Relaxed structures: Pmc21 ScAlN2(010) [wurtzite (10-10)] on Pm-3m BaZrO3(110)

3 cells of ScAlN2(010) on 2 of BaZrO3(110), with [10-1] along [1-10]; the film is strained by +3.1% and −1.8% in the plane and −0.5% along its normal. The learned potential PET-MAD placed the film on the substrate, for up to three pairs of terminations. DFT then relaxed up to 6 Å on each side of the interface, with the rest of the substrate held and the rest of the film rigid, and the same atoms of each slab alone.

The interface (24 Al, 14 Ba, 48 N, 42 O, 24 Sc and 14 Zr atoms), relaxed in r2SCAN+rVV10:
166
Lattice="0 5.9322 0 -8.3894 0 0 0 0 56" pbc="T T F"
O -6.289 4.788 6.579
O -2.095 4.788 6.579
O -8.386 2.798 7.52
O -4.192 2.798 7.52
Ba -8.388 0.053 7.573
Ba -4.193 0.053 7.573
Zr -6.291 3.191 7.645
Zr -2.096 3.191 7.645
O -6.291 1.334 8.967
O -2.096 1.334 8.967
O -6.294 4.259 9.293
O -2.099 4.259 9.293
Zr -6.292 0.036 10.576
Zr -2.097 0.036 10.576
Ba -4.194 2.973 10.622
Ba 0.001 2.973 10.622
O -4.194 5.914 10.575
O 0.001 5.914 10.575
O -6.292 1.483 12.075
O -2.097 1.483 12.075
O -6.292 4.449 12.075
O -2.097 4.449 12.075
Ba -4.195 0 13.558
Ba 0 0 13.558
Zr -6.292 2.966 13.558
O -4.195 2.966 13.558
Zr -2.097 2.966 13.558
O 0 2.966 13.558
O -6.292 1.483 15.041
O -2.097 1.483 15.041
O -6.292 4.449 15.041
O -2.097 4.449 15.041
Zr -6.292 0 16.524
O -4.195 0 16.524
Zr -2.097 0 16.524
O 0 0 16.524
Ba -4.195 2.966 16.524
Ba 0 2.966 16.524
O -6.292 1.483 18.007
O -2.097 1.483 18.007
O -6.292 4.449 18.007
O -2.097 4.449 18.007
Ba -4.195 0 19.49
Ba 0 0 19.49
Zr -6.292 2.966 19.49
O -4.195 2.966 19.49
Zr -2.097 2.966 19.49
O 0 2.966 19.49
O -6.292 1.483 20.973
O -2.097 1.483 20.973
O -6.292 4.449 20.973
O -2.097 4.449 20.973
O -4.194 0.03 22.348
Zr -2.129 0.009 22.375
Ba -4.327 2.945 22.447
Ba -8.244 3.003 22.417
O -0.013 5.917 22.512
Zr -6.248 0.008 22.564
O -2.304 4.335 23.798
O -6.151 4.365 23.91
O -2.22 1.297 24.044
O -6.203 1.406 24.091
O -8.377 2.913 25.131
Ba -0.048 0.189 25.205
Zr -2.084 3.011 25.204
Ba -4.117 5.856 25.477
Zr -6.439 3.212 25.838
O -4.137 2.788 25.906
O -6.575 5.111 26.51
O -1.855 4.278 26.664
N -7.027 2.564 27.857
N -1.552 0.781 28.093
Sc -3.197 3.169 28.088
Sc -0.462 4.888 28.137
Sc -5.899 0.592 28.201
N -4.399 4.84 28.313
Al -0.402 1.995 28.988
Al -3.147 0.192 29.067
N -4.303 1.687 29.111
Al -5.957 3.867 29.052
N -1.452 3.549 29.235
N -7.128 5.374 29.244
N -0.036 1.565 30.788
Al -4.57 2.01 30.945
N -5.683 3.522 30.868
N -2.854 5.603 30.858
Al -7.382 0.005 30.983
Al -1.785 4.036 30.984
N -5.763 0.716 31.848
Sc -1.692 0.98 31.899
N -2.976 2.747 31.855
Sc -7.321 2.903 31.899
N -0.187 4.692 31.887
Sc -4.506 4.885 31.885
N -1.577 0.744 34.031
Sc -5.91 0.943 33.982
N -7.17 2.721 34.031
Sc -3.114 2.92 33.982
N -4.374 4.699 34.031
Sc -0.317 4.897 33.982
Al -3.177 0.046 34.935
Al -0.381 2.023 34.935
Al -5.974 4.001 34.935
N -4.266 1.583 35.04
N -1.469 3.561 35.04
N -7.062 5.538 35.04
N -0.071 1.584 36.72
N -5.664 3.561 36.72
N -2.867 5.539 36.72
Al -7.371 0.046 36.826
Al -4.575 2.023 36.826
Al -1.778 4.001 36.826
N -5.772 0.744 37.731
N -2.975 2.721 37.731
N -0.179 4.699 37.731
Sc -1.715 0.942 37.779
Sc -7.308 2.919 37.779
Sc -4.511 4.897 37.779
N -1.577 0.744 39.915
Sc -5.91 0.943 39.867
N -7.17 2.721 39.915
Sc -3.114 2.92 39.867
N -4.374 4.699 39.915
Sc -0.317 4.897 39.867
Al -3.177 0.046 40.819
Al -0.381 2.023 40.819
Al -5.974 4.001 40.819
N -4.266 1.583 40.925
N -1.469 3.561 40.925
N -7.062 5.538 40.925
N -0.071 1.584 42.604
N -5.664 3.561 42.604
N -2.867 5.539 42.604
Al -7.371 0.046 42.711
Al -4.575 2.023 42.711
Al -1.778 4.001 42.711
N -5.772 0.744 43.615
N -2.975 2.721 43.615
N -0.179 4.699 43.615
Sc -1.715 0.942 43.663
Sc -7.308 2.919 43.663
Sc -4.511 4.897 43.663
Sc -5.909 0.936 45.746
Sc -3.112 2.914 45.746
Sc -0.316 4.891 45.746
N -1.58 0.745 45.792
N -7.172 2.723 45.792
N -4.376 4.7 45.792
Al -3.181 0.043 46.671
Al -0.384 2.02 46.671
Al -5.977 3.997 46.671
N -4.267 1.579 46.776
N -1.47 3.556 46.776
N -7.063 5.534 46.776
N -0.067 1.576 48.472
N -5.66 3.554 48.472
N -2.863 5.531 48.472
Al -7.347 0.004 48.603
Al -4.551 1.981 48.603
Al -1.754 3.958 48.603
N -5.728 0.682 49.414
Sc -1.738 0.973 49.438
N -2.932 2.659 49.414
Sc -7.331 2.951 49.438
N -0.135 4.637 49.414
Sc -4.535 4.928 49.438

The strained slab of Pmc21 ScAlN2(010) [wurtzite (10-10)] alone (24 Al, 48 N and 24 Sc atoms), relaxed in r2SCAN+rVV10:
96
Lattice="0 5.9322 0 -8.3894 0 0 0 0 34.56" pbc="T T F"
Sc -5.934 0.987 6.644
Sc -3.136 2.963 6.645
Sc -0.34 4.941 6.645
N -1.53 0.692 6.686
N -7.123 2.67 6.686
N -4.326 4.646 6.686
Al -3.155 0.023 7.493
Al -0.358 2 7.493
Al -5.951 3.978 7.493
N -4.265 1.592 7.621
N -1.468 3.57 7.622
N -7.061 5.548 7.622
N -0.073 1.597 9.318
N -5.665 3.574 9.318
N -2.869 5.552 9.318
Al -7.377 0.062 9.426
Al -4.58 2.039 9.426
Al -1.784 4.017 9.426
N -5.77 0.756 10.306
N -2.974 2.734 10.306
N -0.177 4.711 10.306
Sc -1.716 0.956 10.353
Sc -7.309 2.933 10.353
Sc -4.512 4.91 10.353
Sc -5.909 0.957 12.436
Sc -3.112 2.934 12.436
Sc -0.316 4.912 12.436
N -1.576 0.759 12.484
N -7.169 2.736 12.484
N -4.372 4.713 12.484
Al -3.176 0.061 13.388
Al -0.379 2.038 13.388
Al -5.972 4.015 13.388
N -4.264 1.598 13.494
N -1.468 3.576 13.494
N -7.061 5.553 13.494
N -0.069 1.599 15.173
N -5.662 3.576 15.173
N -2.866 5.553 15.173
Al -7.37 0.061 15.28
Al -4.573 2.038 15.28
Al -1.777 4.016 15.28
N -5.77 0.759 16.184
Sc -1.713 0.957 16.233
N -2.974 2.736 16.184
Sc -7.306 2.934 16.233
N -0.177 4.713 16.184
Sc -4.51 4.911 16.233
Sc -5.909 0.957 18.32
Sc -3.112 2.934 18.32
Sc -0.316 4.912 18.32
N -1.576 0.759 18.369
N -7.169 2.736 18.369
N -4.372 4.713 18.369
Al -3.176 0.061 19.273
Al -0.379 2.038 19.273
Al -5.972 4.015 19.273
N -4.264 1.598 19.378
N -1.468 3.576 19.378
N -7.061 5.553 19.378
N -0.069 1.599 21.058
N -5.662 3.576 21.058
N -2.866 5.553 21.058
Al -7.37 0.061 21.164
Al -4.573 2.038 21.164
Al -1.777 4.016 21.164
N -5.77 0.759 22.069
Sc -1.713 0.957 22.117
N -2.974 2.736 22.069
Sc -7.306 2.934 22.117
N -0.177 4.713 22.069
Sc -4.51 4.911 22.117
N -1.578 0.76 24.246
Sc -5.907 0.951 24.199
N -7.171 2.737 24.246
Sc -3.111 2.928 24.199
N -4.375 4.715 24.246
Sc -0.314 4.906 24.199
Al -3.179 0.057 25.124
Al -0.383 2.034 25.124
Al -5.976 4.012 25.124
N -4.265 1.593 25.23
N -1.469 3.571 25.23
N -7.062 5.548 25.23
N -0.065 1.591 26.925
N -5.658 3.568 26.925
N -2.862 5.545 26.925
Al -7.345 0.018 27.057
Al -4.549 1.996 27.057
Al -1.753 3.973 27.057
N -5.726 0.697 27.868
Sc -1.737 0.988 27.891
N -2.93 2.674 27.868
Sc -7.33 2.965 27.891
N -0.134 4.651 27.868
Sc -4.533 4.943 27.891
